Relaxed structures from a DFT study of the reaction C4H9S* + H2 → BuSH + H* at a full inhibitor layer of butanethiol (bound by BuSH + OH* → C4H9S* + H2O; 5.6 per nm²) on Cu2O(100) with 5.6 bridging OH per nm² (a model of copper's native oxide)

They can include metastable forms and reference structures, such as a clean host or a free molecule. Learned potentials proposed many of the starting structures, and made any amorphous part.

A slab (C28Cu64H72O32S7), relaxed in r2SCAN+rVV10 with the first 56 atoms held:
203
Lattice="11.9648 0 0 0 11.9648 0 0 0 30" pbc="T T F"
H 2.984 0.804 6.008
H 8.967 0.816 6.012
H 5.975 3.802 6.002
H 11.955 3.81 6.005
H 2.991 6.791 6.003
H 8.97 6.787 6
H -0.001 9.783 6.015
H 5.982 9.79 6.003
O 5.976 2.989 6.521
O 11.957 2.994 6.521
O 2.989 5.976 6.522
O 8.971 5.975 6.521
O 5.98 8.975 6.521
O 11.962 8.967 6.53
O 2.984 11.954 6.526
O 8.966 11.963 6.525
Cu 1.565 0.014 7.71
Cu 4.402 0.014 7.711
Cu 7.549 0.019 7.712
Cu 10.384 0.017 7.71
Cu 1.411 3.013 7.706
Cu 4.558 3.011 7.706
Cu 7.394 3.013 7.707
Cu 10.54 3.014 7.707
Cu 1.57 6.001 7.706
Cu 4.406 5.999 7.708
Cu 7.552 5.999 7.706
Cu 10.388 6.001 7.708
Cu 1.416 8.988 7.714
Cu 4.563 8.997 7.706
Cu 7.397 8.995 7.708
Cu 10.542 8.988 7.713
O 5.975 0.001 8.656
O 2.984 2.988 8.651
O 8.967 2.99 8.653
O 5.98 5.982 8.652
O 11.962 5.983 8.652
O 2.992 8.972 8.655
O 8.968 8.971 8.656
O 11.957 11.963 8.655
Cu 2.983 1.487 9.714
Cu 5.978 1.505 9.71
Cu 8.969 1.488 9.714
Cu 11.958 1.503 9.708
Cu 2.985 4.491 9.708
Cu 5.98 4.481 9.716
Cu 8.97 4.493 9.71
Cu 11.96 4.482 9.714
Cu 2.989 7.469 9.715
Cu 5.978 7.486 9.708
Cu 8.969 7.469 9.718
Cu 11.961 7.485 9.71
Cu 2.986 10.476 9.71
Cu 5.977 10.464 9.717
Cu 8.969 10.476 9.71
Cu 11.958 10.46 9.715
O 6.038 2.989 10.802
O 11.944 2.987 10.792
O 2.974 5.978 10.773
O 8.897 5.978 10.773
O 6.029 8.974 10.799
O 11.948 8.971 10.797
O 3.002 11.962 10.795
O 8.99 11.962 10.795
Cu 4.51 0.032 11.848
Cu 1.492 2.976 11.836
Cu 1.486 5.963 11.833
Cu 7.387 5.961 11.83
Cu 10.422 5.967 11.796
Cu 1.496 8.982 11.844
Cu 7.52 0.025 11.896
Cu 4.535 2.993 11.86
Cu 7.521 3.009 11.903
Cu 10.487 3.007 11.915
Cu 4.438 5.964 11.862
Cu 7.518 8.947 11.888
Cu 10.488 8.935 11.92
Cu 4.533 8.982 11.865
Cu 10.484 11.946 11.866
Cu 1.522 11.953 11.882
O 11.926 5.943 12.835
O 6 0.08 12.916
O 3.004 3.002 12.871
O 5.91 5.945 12.924
O 3.008 8.986 12.883
O 0.018 11.934 12.923
O 9.006 3.064 12.995
O 8.995 8.884 12.985
Cu 8.913 4.785 13.728
Cu 8.892 7.152 13.699
Cu 0.201 4.406 13.844
Cu 0.242 7.502 13.805
Cu 3.209 1.456 13.885
Cu 9.15 1.454 13.919
Cu 0.1 1.56 13.899
Cu 3.098 4.545 13.918
Cu 3.089 7.411 13.884
Cu 6.153 7.5 13.916
Cu 0.081 10.345 13.902
Cu 6.144 10.45 13.874
Cu 3.25 10.532 13.891
Cu 9.099 10.522 13.882
Cu 6.193 1.617 13.964
Cu 6.17 4.413 13.953
H 8.96 5.977 14.738
S 6.634 8.993 15.347
S 3.65 0.025 15.395
S 0.57 3.008 15.395
S 3.538 5.996 15.418
S 0.441 8.877 15.412
S 9.611 11.949 15.388
S 6.681 3.033 15.49
H 10.003 8.872 15.673
H 1.306 11.828 15.981
H 10.205 2.907 16.096
H 4.374 2.871 16.216
H 1.243 5.768 16.157
H 10.745 6.528 16.207
H 4.377 8.739 16.187
H 7.324 11.774 16.175
C 10.836 8.667 16.352
C 2.221 0.027 16.557
C 11.145 3.14 16.603
C 5.333 8.994 16.649
C 8.277 0.038 16.659
C 5.315 3.089 16.728
C 2.175 6.042 16.658
H 11.112 4.185 16.919
H 8.539 7.473 16.934
H 2.169 1.033 16.977
H 8.235 1.073 17.003
H 2.088 7.084 16.976
C 10.671 7.299 16.984
H 5.267 10.022 17.014
H 5.274 4.121 17.082
H 10.837 9.453 17.11
H 2.468 9.954 17.152
H 5.756 7.012 17.347
H 11.371 1.178 17.428
H 8.507 10.019 17.434
H 5.606 1.1 17.474
H 2.5 4.088 17.479
H 8.973 5.077 17.459
C 2.373 10.934 17.63
H 11.475 7.109 17.703
C 9.309 7.207 17.667
C 11.39 2.214 17.781
C 2.467 5.125 17.831
C 5.692 8.026 17.761
C 8.567 11.048 17.801
C 5.56 2.12 17.869
H 0.256 10.949 17.961
H 6.687 8.27 18.149
H 0.434 2.392 18.176
H 3.46 5.353 18.233
C 9.002 5.836 18.245
H 3.294 11.103 18.201
H 9.596 11.199 18.15
H 6.535 2.332 18.326
H 3.499 2.001 18.467
H 9.363 2.249 18.509
H 0.438 5.02 18.544
H 3.687 7.816 18.517
H 9.258 7.964 18.459
C 1.169 10.922 18.567
H 6.581 11.069 18.626
H 8.032 5.827 18.748
C 4.469 2.214 18.931
C 10.374 2.403 18.903
C 1.429 5.266 18.941
C 4.683 8.059 18.903
H 1.098 8.785 18.871
H 9.759 5.54 18.977
C 7.607 11.24 18.97
H 10.408 3.441 19.248
H 1.161 11.839 19.167
H 7.645 0.319 19.3
H 4.408 3.244 19.296
H 1.378 6.316 19.256
H 4.613 9.081 19.295
C 1.143 9.699 19.472
H 5.145 6.078 19.657
H 4.725 0.229 19.775
H 10.601 0.423 19.767
H 1.779 3.334 19.867
H 7.844 9.271 19.855
C 5.055 7.103 20.028
C 4.691 1.27 20.106
C 10.624 1.469 20.08
C 1.73 4.389 20.149
H 2.042 9.642 20.091
H 0.277 9.706 20.137
C 7.915 10.322 20.145
H 11.605 1.657 20.524
H 6.018 7.375 20.469
H 8.927 10.493 20.52
H 5.638 1.484 20.608
H 2.691 4.653 20.596
H 3.892 1.36 20.845
H 4.308 7.106 20.824
H 9.874 1.601 20.863
H 0.962 4.493 20.919
H 7.221 10.486 20.972
